Relaxed structures: P2/c MgWO4(110) on P21/m HfSe3(10-1)

2 cells of MgWO4(110) on 2 of HfSe3(10-1), with [1-10] along [010]; the film is strained by +4.8% and +1.7% in the plane and −2.9% along its normal. The learned potential PET-MAD placed the film on the substrate, for up to three pairs of terminations. DFT then relaxed up to 6 Å on each side of the interface, with the rest of the substrate held and the rest of the film rigid, and the same atoms of each slab alone.

The interface (20 Hf, 24 Mg, 96 O, 60 Se and 24 W atoms), relaxed in r2SCAN+rVV10:
224
Lattice="7.4461 0 0 0 10.2875 0 0 0 60.48" pbc="T T F"
Se 0.931 6.624 7.369
Se 4.654 6.624 7.369
Se 0.925 3.109 7.574
Se 4.648 3.109 7.574
Se 2.794 9.56 7.689
Se 6.517 9.56 7.689
Hf 2.789 5.003 8.341
Hf 6.512 5.003 8.341
Hf 0.928 8.6 9.428
Hf 4.651 8.6 9.428
Se 2.791 0.262 9.825
Se 6.514 0.262 9.825
Se 0.931 3.699 9.866
Se 4.654 3.699 9.866
Se 2.793 6.836 10.332
Se 6.516 6.836 10.332
Se 0.931 8.842 12.345
Se 4.654 8.842 12.345
Se 2.792 1.552 12.68
Se 6.515 1.552 12.68
Se 0.931 5.1 12.689
Se 4.654 5.1 12.689
Hf 2.792 7.043 13.138
Hf 6.515 7.043 13.138
Hf 0.931 0.533 14.408
Hf 4.654 0.533 14.408
Se 2.792 2.476 14.857
Se 6.515 2.476 14.857
Se 0.931 6.023 14.866
Se 4.654 6.023 14.866
Se 2.792 9.021 15.201
Se 6.515 9.021 15.201
Se 0.931 0.721 17.266
Se 4.654 0.721 17.266
Se 2.792 3.719 17.601
Se 6.515 3.719 17.601
Se 0.931 7.266 17.61
Se 4.654 7.266 17.61
Hf 2.792 9.209 18.059
Hf 6.515 9.209 18.059
Hf 0.931 2.699 19.329
Hf 4.654 2.699 19.329
Se 2.792 4.642 19.777
Se 6.515 4.642 19.777
Se 0.931 8.19 19.787
Se 4.654 8.19 19.787
Se 2.792 0.9 20.122
Se 6.515 0.9 20.122
Se 0.931 2.888 22.186
Se 4.654 2.888 22.186
Se 2.792 5.886 22.521
Se 6.515 5.886 22.521
Se 0.931 9.433 22.531
Se 4.654 9.433 22.531
Hf 2.792 1.089 22.979
Hf 6.515 1.089 22.979
Hf 0.931 4.866 24.249
Hf 4.654 4.866 24.249
Se 0.931 0.069 24.708
Se 4.654 0.069 24.708
Se 2.792 6.809 24.698
Se 6.515 6.809 24.698
Se 2.792 3.066 25.042
Se 6.515 3.066 25.042
Se 4.662 5.049 27.188
Se 0.92 5.059 27.173
Se 0.9 1.266 27.318
Se 4.65 1.215 27.431
Hf 2.784 3.174 27.832
Hf 6.52 3.203 27.854
Se 2.826 7.947 27.976
Se 6.518 8.076 28.147
Se 0.934 2.051 29.518
Se 4.67 2.211 29.552
Hf 4.638 6.703 29.63
Hf 0.957 6.799 29.605
Se 2.739 4.884 30.028
Se 6.573 4.927 30.193
Se 2.805 8.727 30.198
Se 6.474 8.629 30.45
O 4.462 6.353 31.856
O 1.159 6.641 31.954
O 4.479 0.826 32.114
O 1.317 1.502 32.194
Mg 6.606 1.176 32.61
W 2.782 6.053 32.595
Mg 6.563 6.282 32.566
W 2.848 0.831 32.86
O 2.495 4.432 33.176
O 2.385 9.459 33.221
O 5.988 2.935 33.271
O 6.027 8.076 33.288
O 3.076 6.902 34.148
O 6.891 0.109 34.319
O 6.893 5.251 34.309
O 3.153 1.766 34.359
W 5.954 3.594 34.914
W 5.952 8.737 34.929
Mg 2.341 3.53 34.972
Mg 2.323 8.637 35
O 0.502 2.573 35.122
O 4.355 4.37 35.09
O 0.49 7.713 35.139
O 4.344 9.499 35.088
O 1.745 0.186 35.922
O 5.639 2.003 35.872
O 1.762 5.353 35.893
O 5.618 7.131 35.86
W 0.158 0.981 36.054
Mg 3.828 1.005 36.132
W 0.156 6.117 36.056
Mg 3.798 6.135 36.084
O 6.658 4.497 36.628
O 6.643 9.642 36.632
O 2.901 2.787 36.811
O 2.907 7.91 36.807
O 0.199 1.657 37.729
O 0.199 6.801 37.729
O 3.903 5.124 37.875
O 3.903 10.268 37.875
Mg 6.763 3.465 38.424
Mg 6.763 8.609 38.424
W 2.918 3.501 38.46
W 2.918 8.645 38.46
O 4.917 2.48 38.614
O 1.321 4.278 38.599
O 4.917 7.624 38.614
O 1.321 9.422 38.599
O 6.219 0.13 39.422
O 2.623 1.923 39.404
O 6.219 5.274 39.422
O 2.623 7.067 39.404
Mg 0.775 0.941 39.596
W 4.62 0.905 39.561
W 4.62 6.049 39.561
Mg 0.775 6.085 39.596
O 3.639 4.424 40.144
O 3.639 9.568 40.144
O 7.342 2.753 40.291
O 7.342 7.897 40.291
O 4.633 1.635 41.22
O 4.633 6.779 41.22
O 0.891 5.102 41.366
O 0.891 10.245 41.366
Mg 3.751 3.443 41.916
Mg 3.751 8.587 41.916
W 7.352 3.479 41.952
W 7.352 8.623 41.952
O 1.905 2.458 42.106
O 5.755 4.256 42.09
O 1.905 7.602 42.106
O 5.755 9.399 42.09
O 3.207 0.108 42.913
O 7.057 1.901 42.896
O 3.207 5.252 42.913
O 7.057 7.045 42.896
W 1.608 0.883 43.053
Mg 5.209 0.918 43.088
W 1.608 6.027 43.053
Mg 5.209 6.062 43.088
O 0.626 4.402 43.636
O 0.626 9.546 43.636
O 4.33 2.731 43.783
O 4.33 7.875 43.783
O 1.621 1.613 44.712
O 1.621 6.756 44.712
O 5.324 5.079 44.858
O 5.324 10.223 44.858
Mg 0.739 3.421 45.408
W 4.34 3.457 45.443
Mg 0.739 8.565 45.408
W 4.34 8.601 45.443
O 6.339 2.436 45.597
O 2.743 4.234 45.582
O 6.339 7.58 45.597
O 2.743 9.377 45.582
O 0.195 0.086 46.405
O 4.044 1.879 46.388
O 0.195 5.229 46.405
O 4.044 7.023 46.388
W 6.042 0.861 46.544
W 6.042 6.005 46.544
Mg 2.197 0.896 46.58
Mg 2.197 6.04 46.58
O 5.06 4.38 47.128
O 5.06 9.523 47.128
O 1.318 2.709 47.274
O 1.318 7.852 47.274
O 6.06 1.583 48.193
O 6.06 6.727 48.193
O 2.298 5.021 48.374
O 2.298 10.164 48.374
W 1.332 3.394 48.946
Mg 5.159 3.354 48.898
W 1.332 8.538 48.946
Mg 5.159 8.498 48.898
O 3.334 2.356 49.132
O 7.189 4.178 49.082
O 3.334 7.499 49.132
O 7.189 9.322 49.082
O 1.009 1.816 49.887
O 4.617 5.131 49.892
O 1.009 6.96 49.887
O 4.617 10.275 49.892
Mg 6.607 0.857 50.041
Mg 6.607 6.001 50.041
W 3.025 0.762 50.055
W 3.025 5.906 50.055
O 5.804 2.602 50.71
O 2.062 4.239 50.665
O 5.804 7.746 50.71
O 2.062 9.382 50.665
O 2.959 1.385 51.718
O 2.959 6.529 51.718
O 6.495 0.027 51.833
O 6.495 5.171 51.833
W 6.147 3.494 52.243
W 6.147 8.638 52.243
Mg 2.182 3.076 52.294
Mg 2.182 8.22 52.294
O 0.276 2.926 52.935
O 0.276 8.069 52.935
O 4.615 3.422 53.124
O 4.615 8.566 53.124

The strained slab of P2/c MgWO4(110) alone (24 Mg, 96 O and 24 W atoms), relaxed in r2SCAN+rVV10:
144
Lattice="7.4461 0 0 0 10.2875 0 0 0 34.56" pbc="T T F"
O 4.317 0.93 6.629
O 4.319 6.074 6.631
O 1.231 1.438 6.829
O 1.231 6.58 6.829
W 2.799 0.862 7.533
Mg 6.769 1.265 7.464
W 2.799 6.006 7.533
Mg 6.766 6.407 7.462
O 2.452 4.331 7.954
O 2.452 9.474 7.954
O 5.982 2.955 8.051
O 5.982 8.098 8.051
O 6.89 0.105 9.103
O 3.148 1.75 9.065
O 6.89 5.249 9.103
O 3.147 6.894 9.065
Mg 2.339 3.495 9.741
W 5.934 3.588 9.71
Mg 2.339 8.639 9.74
W 5.934 8.732 9.71
O 0.492 2.544 9.885
O 4.342 4.361 9.886
O 0.492 7.688 9.886
O 4.342 9.505 9.885
O 1.75 0.182 10.696
O 5.624 1.995 10.651
O 1.75 5.325 10.696
O 5.624 7.139 10.651
W 0.16 0.965 10.839
W 0.16 6.109 10.839
Mg 3.798 0.999 10.882
Mg 3.798 6.143 10.883
O 6.649 4.485 11.407
O 6.649 9.629 11.407
O 2.89 2.775 11.59
O 2.89 7.919 11.59
O 0.19 1.653 12.508
O 0.19 6.797 12.508
O 3.893 5.12 12.654
O 3.893 10.264 12.654
W 2.908 3.498 13.24
Mg 6.753 3.462 13.204
W 2.908 8.641 13.24
Mg 6.753 8.605 13.204
O 4.907 2.477 13.394
O 1.311 4.274 13.378
O 4.907 7.621 13.394
O 1.311 9.418 13.378
O 6.21 0.126 14.201
O 2.613 1.92 14.184
O 6.21 5.27 14.201
O 2.613 7.064 14.184
W 4.611 0.901 14.341
W 4.611 6.045 14.341
Mg 0.765 0.937 14.376
Mg 0.765 6.081 14.376
O 3.629 4.42 14.924
O 3.629 9.564 14.924
O 7.333 2.749 15.07
O 7.333 7.893 15.07
O 4.624 1.631 16
O 4.624 6.775 16
O 0.881 5.098 16.146
O 0.881 10.242 16.146
Mg 3.741 3.439 16.695
W 7.342 3.475 16.731
Mg 3.741 8.583 16.695
W 7.342 8.619 16.731
O 1.895 2.455 16.885
O 5.745 4.252 16.87
O 1.895 7.598 16.885
O 5.745 9.396 16.87
O 3.197 0.104 17.693
O 7.047 1.898 17.675
O 3.197 5.248 17.693
O 7.047 7.041 17.675
W 1.599 0.879 17.832
W 1.599 6.023 17.832
Mg 5.199 0.915 17.867
Mg 5.199 6.059 17.867
O 0.617 4.398 18.416
O 0.617 9.542 18.416
O 4.32 2.727 18.562
O 4.32 7.871 18.562
O 1.611 1.609 19.491
O 1.611 6.753 19.491
O 5.315 5.076 19.637
O 5.315 10.22 19.637
Mg 0.729 3.417 20.187
W 4.33 3.453 20.223
Mg 0.729 8.561 20.187
W 4.33 8.597 20.223
O 6.329 2.432 20.377
O 2.733 4.23 20.361
O 6.329 7.576 20.377
O 2.733 9.374 20.361
O 0.185 0.082 21.185
O 4.035 1.875 21.167
O 0.185 5.226 21.185
O 4.035 7.019 21.167
W 6.032 0.857 21.324
W 6.032 6.001 21.324
Mg 2.187 0.893 21.359
Mg 2.187 6.037 21.359
O 5.051 4.376 21.907
O 5.051 9.52 21.907
O 1.308 2.705 22.054
O 1.308 7.849 22.054
O 6.05 1.58 22.973
O 6.05 6.724 22.973
O 2.288 5.017 23.153
O 2.288 10.161 23.153
W 1.323 3.391 23.726
Mg 5.149 3.35 23.677
W 1.323 8.534 23.726
Mg 5.149 8.494 23.677
O 3.325 2.352 23.912
O 7.18 4.174 23.861
O 3.325 7.496 23.912
O 7.18 9.318 23.861
O 0.999 1.813 24.667
O 4.608 5.128 24.672
O 0.999 6.956 24.667
O 4.608 10.272 24.672
W 3.016 0.759 24.834
Mg 6.597 0.854 24.821
W 3.016 5.903 24.834
Mg 6.597 5.997 24.821
O 2.053 4.235 25.445
O 2.053 9.379 25.445
O 5.794 2.598 25.489
O 5.794 7.742 25.489
O 2.949 1.381 26.497
O 2.949 6.525 26.497
O 6.486 0.024 26.613
O 6.486 5.167 26.613
W 6.137 3.491 27.023
W 6.137 8.635 27.023
Mg 2.172 3.073 27.074
Mg 2.172 8.217 27.074
O 0.266 2.922 27.715
O 0.266 8.066 27.715
O 4.606 3.419 27.904
O 4.606 8.563 27.904

The interface (20 Hf, 24 Mg, 96 O, 60 Se and 24 W atoms), relaxed in r2SCAN+rVV10:
224
Lattice="7.4461 0 0 0 10.2875 0 0 0 60.48" pbc="T T F"
Se 0.931 6.624 6.97
Se 4.654 6.624 6.97
Se 0.925 3.109 7.176
Se 4.648 3.109 7.176
Se 2.794 9.56 7.291
Se 6.517 9.56 7.291
Hf 2.789 5.003 7.943
Hf 6.512 5.003 7.943
Hf 0.928 8.6 9.03
Hf 4.651 8.6 9.03
Se 2.791 0.262 9.427
Se 6.514 0.262 9.427
Se 0.931 3.699 9.468
Se 4.654 3.699 9.468
Se 2.793 6.836 9.934
Se 6.516 6.836 9.934
Se 0.931 8.842 11.947
Se 4.654 8.842 11.947
Se 2.792 1.552 12.282
Se 6.515 1.552 12.282
Se 0.931 5.1 12.291
Se 4.654 5.1 12.291
Hf 2.792 7.043 12.74
Hf 6.515 7.043 12.74
Hf 0.931 0.533 14.01
Hf 4.654 0.533 14.01
Se 2.792 2.476 14.459
Se 6.515 2.476 14.459
Se 0.931 6.023 14.468
Se 4.654 6.023 14.468
Se 2.792 9.021 14.803
Se 6.515 9.021 14.803
Se 0.931 0.721 16.867
Se 4.654 0.721 16.867
Se 2.792 3.719 17.202
Se 6.515 3.719 17.202
Se 0.931 7.266 17.212
Se 4.654 7.266 17.212
Hf 2.792 9.209 17.66
Hf 6.515 9.209 17.66
Hf 0.931 2.699 18.931
Hf 4.654 2.699 18.931
Se 2.792 4.642 19.379
Se 6.515 4.642 19.379
Se 0.931 8.19 19.389
Se 4.654 8.19 19.389
Se 2.792 0.9 19.724
Se 6.515 0.9 19.724
Se 0.931 2.888 21.788
Se 4.654 2.888 21.788
Se 2.792 5.886 22.123
Se 6.515 5.886 22.123
Se 0.931 9.433 22.133
Se 4.654 9.433 22.133
Hf 2.792 1.089 22.581
Hf 6.515 1.089 22.581
Hf 0.931 4.866 23.851
Hf 4.654 4.866 23.851
Se 0.931 0.069 24.309
Se 4.654 0.069 24.309
Se 2.792 6.809 24.3
Se 6.515 6.809 24.3
Se 2.792 3.066 24.644
Se 6.515 3.066 24.644
Se 4.653 5.036 26.668
Se 0.927 5.066 26.77
Se 0.951 1.365 26.912
Se 4.662 1.255 27.167
Se 2.728 8.127 27.343
Se 6.555 8.095 27.309
Hf 2.791 3.249 27.516
Hf 6.522 3.24 27.523
Hf 4.631 6.798 28.731
Hf 0.899 6.877 29.013
Se 0.931 2.068 29.139
Se 4.649 2.295 29.286
Se 2.822 8.746 29.62
Se 6.409 8.78 29.56
Se 2.827 5.124 29.678
Se 6.446 5.103 29.686
O 0.785 6.989 31.261
O 0.483 2.285 31.589
O 1.757 10.197 32.506
O 1.766 4.891 32.56
W 0.856 6.463 32.919
W 0.753 1.4 33.016
O 6.527 0.63 33.242
O 6.588 5.823 33.194
O 2.759 7.448 33.213
O 2.758 2.326 33.299
Mg 4.521 6.418 33.311
Mg 4.499 1.275 33.351
O 0.508 8.191 33.884
O 4.065 9.716 33.899
O 4.11 4.599 33.958
O 0.521 3.022 34.135
W 2.392 3.973 34.22
W 2.332 9.13 34.154
Mg 6.23 4.082 34.352
Mg 6.209 9.189 34.358
O 1.505 5.592 34.843
O 1.486 0.402 34.879
O 5.231 7.395 34.942
O 5.232 2.26 34.953
O 2.506 8.458 35.836
O 2.545 3.339 35.918
O 6.209 5.089 36.053
O 6.199 10.224 36.053
Mg 1.605 1.584 36.541
Mg 1.609 6.716 36.533
W 5.226 1.576 36.642
W 5.228 6.718 36.638
O 3.639 0.788 36.743
O 3.64 5.94 36.747
O 7.213 2.589 36.796
O 7.218 7.746 36.766
O 4.911 3.157 37.57
O 1.062 4.951 37.587
O 4.911 8.301 37.57
O 1.062 10.095 37.587
W 6.909 4.176 37.727
W 6.909 9.32 37.727
Mg 3.064 4.14 37.762
Mg 3.064 9.284 37.762
O 5.927 0.657 38.31
O 5.927 5.801 38.31
O 2.185 2.328 38.457
O 2.185 7.472 38.457
O 6.922 3.446 39.386
O 6.922 8.59 39.386
O 3.179 5.123 39.532
O 3.179 10.267 39.532
W 2.195 1.602 40.117
Mg 6.04 1.638 40.082
W 2.195 6.746 40.117
Mg 6.04 6.782 40.082
O 0.597 0.825 40.256
O 4.194 2.623 40.272
O 0.597 5.969 40.256
O 4.194 7.766 40.272
O 1.899 3.18 41.062
O 5.496 4.973 41.079
O 1.899 8.323 41.062
O 5.496 10.117 41.079
W 3.897 4.198 41.218
W 3.897 9.342 41.218
Mg 0.052 4.162 41.254
Mg 0.052 9.306 41.254
O 2.915 0.679 41.802
O 2.915 5.823 41.802
O 6.619 2.35 41.948
O 6.619 7.494 41.948
O 3.91 3.468 42.878
O 3.91 8.612 42.878
O 0.167 0.002 43.024
O 0.167 5.145 43.024
W 6.628 1.624 43.609
Mg 3.027 1.66 43.573
Mg 3.027 6.804 43.573
W 6.628 6.768 43.609
O 5.031 0.847 43.748
O 5.031 5.991 43.748
O 1.181 2.645 43.763
O 1.181 7.789 43.763
O 6.333 3.202 44.553
O 2.484 4.995 44.571
O 6.333 8.346 44.553
O 2.484 10.139 44.571
W 0.885 4.22 44.71
Mg 4.485 4.185 44.745
Mg 4.485 9.328 44.745
W 0.885 9.364 44.71
O 7.349 0.701 45.294
O 7.349 5.845 45.294
O 3.607 2.372 45.44
O 3.607 7.516 45.44
O 0.898 3.491 46.369
O 0.898 8.634 46.369
O 4.601 0.024 46.515
O 4.601 5.168 46.515
W 3.616 1.647 47.101
Mg 0.015 1.682 47.065
Mg 0.015 6.826 47.065
W 3.616 6.79 47.101
O 2.019 0.87 47.239
O 2.019 6.013 47.239
O 5.615 2.667 47.255
O 5.615 7.811 47.255
O 3.309 3.225 48.038
O 3.309 8.369 48.038
O 6.894 5.037 48.077
O 6.894 10.18 48.077
W 5.307 4.249 48.174
W 5.307 9.393 48.174
Mg 1.473 4.254 48.283
Mg 1.473 9.398 48.283
O 4.33 0.739 48.766
O 4.33 5.883 48.766
O 0.569 2.521 48.955
O 0.569 7.665 48.955
O 1.591 0.275 49.943
O 5.298 3.545 49.853
O 1.591 5.419 49.943
O 5.298 8.688 49.853
Mg 4.321 1.718 50.493
Mg 4.321 6.861 50.493
W 0.76 1.821 50.625
W 0.76 6.965 50.625
O 6.465 1.235 50.9
O 2.595 2.749 50.884
O 6.465 6.379 50.9
O 2.595 7.893 50.884
Mg 6.067 4.52 51.404
Mg 6.067 9.664 51.404
O 0.364 3.496 51.597
O 4.009 5.129 51.626
O 0.364 8.64 51.597
O 4.009 10.273 51.626
W 2.306 4.413 51.964
W 2.306 9.557 51.964
O 1.332 0.801 52.316
O 1.332 5.945 52.316
O 2.535 3.764 53.511
O 2.535 8.908 53.511

The strained slab of P2/c MgWO4(110) alone (24 Mg, 96 O and 24 W atoms), relaxed in r2SCAN+rVV10:
144
Lattice="7.4461 0 0 0 10.2875 0 0 0 35.84" pbc="T T F"
O 0.572 2.08 6.822
O 0.572 7.223 6.822
O 1.774 5.026 7.998
O 1.774 10.169 7.998
W 0.799 1.414 8.362
W 0.799 6.558 8.362
O 6.546 0.701 8.696
O 2.728 2.33 8.731
O 6.546 5.845 8.696
O 2.728 7.474 8.731
Mg 4.475 1.306 8.906
Mg 4.475 6.449 8.906
O 0.5 3.087 9.446
O 4.069 4.595 9.425
O 0.5 8.23 9.446
O 4.069 9.739 9.425
W 2.324 4.011 9.695
W 2.324 9.154 9.695
Mg 6.218 4.113 9.832
Mg 6.218 9.257 9.832
O 1.494 0.415 10.376
O 1.494 5.558 10.376
O 5.241 2.286 10.465
O 5.241 7.43 10.465
O 2.522 3.316 11.367
O 2.522 8.459 11.367
O 6.214 5.097 11.554
O 6.214 10.241 11.554
Mg 1.614 1.582 12.038
Mg 1.614 6.726 12.039
W 5.238 1.585 12.146
W 5.238 6.729 12.146
O 3.65 0.798 12.246
O 3.65 5.942 12.246
O 7.229 2.607 12.282
O 7.229 7.751 12.282
O 4.922 3.166 13.072
O 1.073 4.96 13.09
O 4.922 8.31 13.072
O 1.073 10.104 13.09
W 6.92 4.185 13.229
W 6.92 9.329 13.229
Mg 3.075 4.149 13.264
Mg 3.075 9.293 13.264
O 5.938 0.666 13.813
O 5.938 5.81 13.813
O 2.196 2.337 13.959
O 2.196 7.481 13.959
O 6.933 3.455 14.889
O 6.933 8.599 14.889
O 3.19 5.132 15.034
O 3.19 10.276 15.034
W 2.205 1.611 15.62
Mg 6.05 1.647 15.584
W 2.205 6.755 15.62
Mg 6.05 6.791 15.584
O 0.608 0.834 15.758
O 4.204 2.632 15.774
O 0.608 5.978 15.758
O 4.204 7.775 15.774
O 1.91 3.189 16.564
O 5.507 4.982 16.582
O 1.91 8.332 16.564
O 5.507 10.126 16.582
W 3.908 4.207 16.721
W 3.908 9.351 16.721
Mg 0.062 4.171 16.756
Mg 0.062 9.315 16.756
O 2.926 0.688 17.304
O 2.926 5.832 17.304
O 6.63 2.359 17.451
O 6.63 7.503 17.451
O 3.921 3.477 18.38
O 3.921 8.621 18.38
O 0.178 0.011 18.526
O 0.178 5.154 18.526
W 6.639 1.633 19.112
Mg 3.038 1.669 19.076
Mg 3.038 6.813 19.076
W 6.639 6.777 19.112
O 5.042 0.856 19.25
O 1.192 2.654 19.266
O 5.042 6 19.25
O 1.192 7.798 19.266
O 6.344 3.211 20.056
O 2.494 5.004 20.073
O 6.344 8.355 20.056
O 2.494 10.148 20.073
W 0.896 4.229 20.212
Mg 4.496 4.194 20.248
Mg 4.496 9.337 20.248
W 0.896 9.373 20.212
O 7.36 0.71 20.796
O 7.36 5.854 20.796
O 3.618 2.381 20.942
O 3.618 7.525 20.942
O 0.909 3.5 21.872
O 0.909 8.643 21.872
O 4.612 0.033 22.018
O 4.612 5.176 22.018
Mg 0.026 1.691 22.567
W 3.627 1.655 22.603
Mg 0.026 6.835 22.567
W 3.627 6.799 22.603
O 2.03 0.879 22.742
O 2.03 6.022 22.742
O 5.626 2.676 22.757
O 5.626 7.82 22.757
O 3.32 3.234 23.541
O 3.32 8.377 23.541
O 6.905 5.045 23.579
O 6.905 10.189 23.579
W 5.318 4.258 23.677
W 5.318 9.402 23.677
Mg 1.484 4.263 23.785
Mg 1.484 9.406 23.785
O 4.341 0.748 24.268
O 4.341 5.891 24.268
O 0.58 2.53 24.458
O 0.58 7.674 24.458
O 1.601 0.284 25.446
O 5.308 3.554 25.356
O 1.601 5.428 25.446
O 5.308 8.697 25.356
Mg 4.332 1.727 25.995
Mg 4.332 6.87 25.995
W 0.771 1.83 26.127
W 0.771 6.974 26.127
O 6.476 1.244 26.402
O 2.605 2.758 26.387
O 6.476 6.388 26.402
O 2.605 7.901 26.387
Mg 6.077 4.529 26.906
Mg 6.077 9.673 26.906
O 0.375 3.505 27.1
O 4.02 5.138 27.128
O 0.375 8.649 27.1
O 4.02 10.282 27.128
W 2.317 4.422 27.466
W 2.317 9.566 27.466
O 1.343 0.81 27.818
O 1.343 5.954 27.818
O 2.546 3.773 29.014
O 2.546 8.917 29.014
